Relaxed point defects in CaAl (Pnma)

Each is one defect in a periodic cell, named by the atoms that it adds and removes. Nearby atoms may have rearranged, and its site needn't be the most stable one. Unless it was free, the lattice is the bulk crystal's, which may come from another functional.

One Ca vacancy (Al24Ca23), relaxed in r2SCAN:
47
Lattice="-8.3567 0 6.1722 -16.7135 0 0 -33.427 -13.3156 0" pbc="T T T"
Ca -40.271 -12.206 0.709
Al -37.801 -9.985 0.677
Al -29.431 -9.975 0.706
Al -29.467 -5.548 0.682
Al -21.091 -5.548 0.667
Al -12.718 -1.122 0.706
Al -4.374 -1.111 0.677
Ca -23.558 -7.758 0.758
Ca -31.94 -7.749 0.765
Ca -23.558 -3.338 0.758
Ca -15.227 -3.347 0.765
Ca -44.49 -12.206 2.349
Ca -36.113 -7.769 2.324
Ca -27.769 -7.756 2.346
Ca -27.769 -3.34 2.346
Ca -19.399 -3.327 2.324
Ca -36.165 -12.206 2.356
Al -42 -9.966 2.376
Al -33.675 -9.986 2.412
Al -33.627 -5.548 2.418
Al -25.275 -5.548 2.402
Al -16.961 -1.11 2.412
Al -8.573 -1.13 2.376
Al -41.596 -12.206 3.621
Al -49.998 -12.206 3.745
Ca -30.749 -10.037 3.81
Al -33.206 -7.779 3.773
Al -24.859 -7.767 3.784
Ca -30.742 -5.548 3.847
Ca -22.376 -5.548 3.841
Al -24.859 -3.329 3.784
Al -16.493 -3.318 3.773
Ca -14.035 -1.059 3.81
Ca -39.122 -10.01 3.87
Ca -22.409 -1.086 3.87
Ca -43.213 -10.033 5.444
Ca -34.921 -9.986 5.428
Ca -34.916 -5.548 5.423
Ca -26.552 -5.548 5.425
Ca -26.499 -1.064 5.444
Ca -18.208 -1.11 5.428
Al -54.16 -12.206 5.541
Al -45.72 -12.206 5.485
Al -37.406 -7.769 5.489
Al -29.029 -7.779 5.473
Al -29.029 -3.317 5.473
Al -20.692 -3.327 5.489

One Al vacancy (Al23Ca24), relaxed in r2SCAN:
47
Lattice="-8.3567 0 6.1722 -16.7135 0 0 -33.427 -13.3156 0" pbc="T T T"
Al -37.823 -9.996 0.67
Al -29.482 -9.994 0.693
Al -29.456 -5.548 0.695
Al -21.107 -5.548 0.69
Al -12.769 -1.103 0.693
Al -4.396 -1.1 0.67
Ca -40.244 -12.206 0.842
Ca -31.95 -12.206 0.763
Ca -31.927 -7.755 0.752
Ca -23.583 -7.785 0.754
Ca -23.583 -3.311 0.754
Ca -15.214 -3.341 0.752
Ca -44.462 -12.206 2.32
Ca -36.015 -12.206 2.3
Ca -36.13 -7.769 2.334
Ca -27.752 -7.767 2.331
Ca -27.752 -3.33 2.331
Ca -19.416 -3.327 2.334
Al -41.995 -10.004 2.382
Al -33.649 -9.945 2.37
Al -33.65 -5.548 2.389
Al -25.28 -5.548 2.41
Al -16.936 -1.151 2.37
Al -8.568 -1.093 2.382
Al -41.567 -12.206 3.792
Ca -39.087 -9.996 3.846
Ca -30.736 -9.962 3.83
Al -33.21 -7.787 3.791
Al -24.856 -7.776 3.762
Ca -22.383 -5.548 3.845
Al -24.856 -3.321 3.762
Al -16.497 -3.309 3.791
Ca -22.373 -1.101 3.846
Ca -14.023 -1.134 3.83
Ca -30.746 -5.548 3.855
Ca -43.268 -10.002 5.409
Ca -34.946 -9.975 5.402
Ca -34.915 -5.548 5.421
Ca -26.555 -5.548 5.424
Ca -26.554 -1.095 5.409
Ca -18.233 -1.122 5.402
Al -54.071 -12.206 5.471
Al -45.785 -12.206 5.462
Al -37.392 -7.772 5.499
Al -29.035 -7.768 5.485
Al -29.035 -3.328 5.485
Al -20.679 -3.325 5.499
